Relaxed structures: In0.4375Ga0.5625As0.9375Sb0.0625/Al0.9375Ga0.0625As0.5Sb0.5 on InP(001)

Each layer is strained to the substrate's lattice, and an alloy is one quasirandom cell.

A superlattice of the two layers (Al22As35Ga14In12Sb13), relaxed in r2SCAN:
96
Lattice="8.3226 0 0 0 8.3226 0 0 0 35.3465" pbc="T T T"
In 8.3 0.014 0.748
In 0.01 4.131 0.698
Ga 4.16 4.209 0.747
In 4.19 8.291 0.842
As 2.176 4.248 2.203
As 6.155 4.244 2.187
As 2.057 8.225 2.34
As 6.274 8.238 2.379
In 2.109 2.114 3.739
Ga 2.098 6.196 3.728
Ga 6.232 6.185 3.71
In 6.22 2.135 3.752
As 8.308 6.123 5.072
As 4.183 6.227 5.139
As 4.162 2.074 5.325
As 0.006 2.185 5.272
Ga 4.177 4.184 6.581
Ga 8.306 4.211 6.62
Ga 4.182 8.281 6.589
In 8.298 8.261 6.629
As 2.103 4.243 7.916
As 6.215 4.165 8.001
As 2.209 8.232 8.023
As 6.11 0.005 8.112
Ga 2.22 6.197 9.367
Ga 6.116 6.208 9.39
In 2.11 2.116 9.47
Ga 6.189 2.125 9.478
Sb 0.015 6.242 10.74
As 8.217 2.087 10.891
As 4.16 6.128 10.869
As 4.245 2.2 11.009
Ga 4.178 4.217 12.437
In 4.164 8.278 12.386
In 8.314 0.025 12.486
In 8.301 4.144 12.496
As 2.19 4.247 13.92
As 6.126 4.27 13.953
As 2.108 8.243 14.003
As 6.209 8.218 13.993
In 2.125 2.105 15.442
In 6.197 2.082 15.404
Ga 2.11 6.224 15.415
Ga 6.207 6.247 15.429
As 8.313 6.237 16.777
As 8.304 2.081 16.94
As 4.166 6.252 16.864
As 4.18 2.071 17.032
Al 8.242 4.198 18.191
Al 8.312 8.286 18.218
Al 4.249 4.186 18.26
Al 4.167 8.298 18.304
As 2.048 0.003 19.624
As 6.269 8.304 19.63
Sb 2.058 4.171 19.72
As 6.27 4.168 19.656
Al 6.323 2.065 21.022
Ga 6.259 6.245 21.019
Al 2.067 6.392 21.119
Al 1.978 1.945 21.153
Sb 4.193 2.034 22.6
As 8.27 2.021 22.555
Sb 4.202 6.292 22.634
Sb 8.285 6.273 22.656
Al 8.313 4.008 24.014
Al 8.205 0.129 24.143
Al 4.159 4.153 24.147
Al 4.3 0.014 24.277
Sb 2.049 0.037 25.67
As 6.298 0.052 25.694
Sb 2.029 4.117 25.682
Sb 6.284 4.13 25.681
Al 6.363 6.364 27.109
Al 6.256 1.978 27.217
Al 1.941 6.248 27.223
Al 2.077 2.068 27.331
As 4.207 2.034 28.62
As 8.285 2.042 28.642
Sb 4.192 6.271 28.626
As 8.271 6.29 28.664
Al 8.207 4.151 29.948
Al 4.297 4.033 30.036
Al 8.306 0.022 30.087
Al 4.174 0.115 30.151
Sb 2.062 4.113 31.431
As 6.256 0.049 31.504
As 2.066 0.079 31.475
As 6.283 4.105 31.477
Ga 6.226 6.232 32.787
Al 2.113 6.349 32.813
Al 1.973 2.005 33.029
Al 6.343 2.083 32.956
Sb 8.319 6.258 34.308
As 8.302 2.052 34.445
Sb 4.179 6.2 34.406
Sb 4.175 2.141 34.5
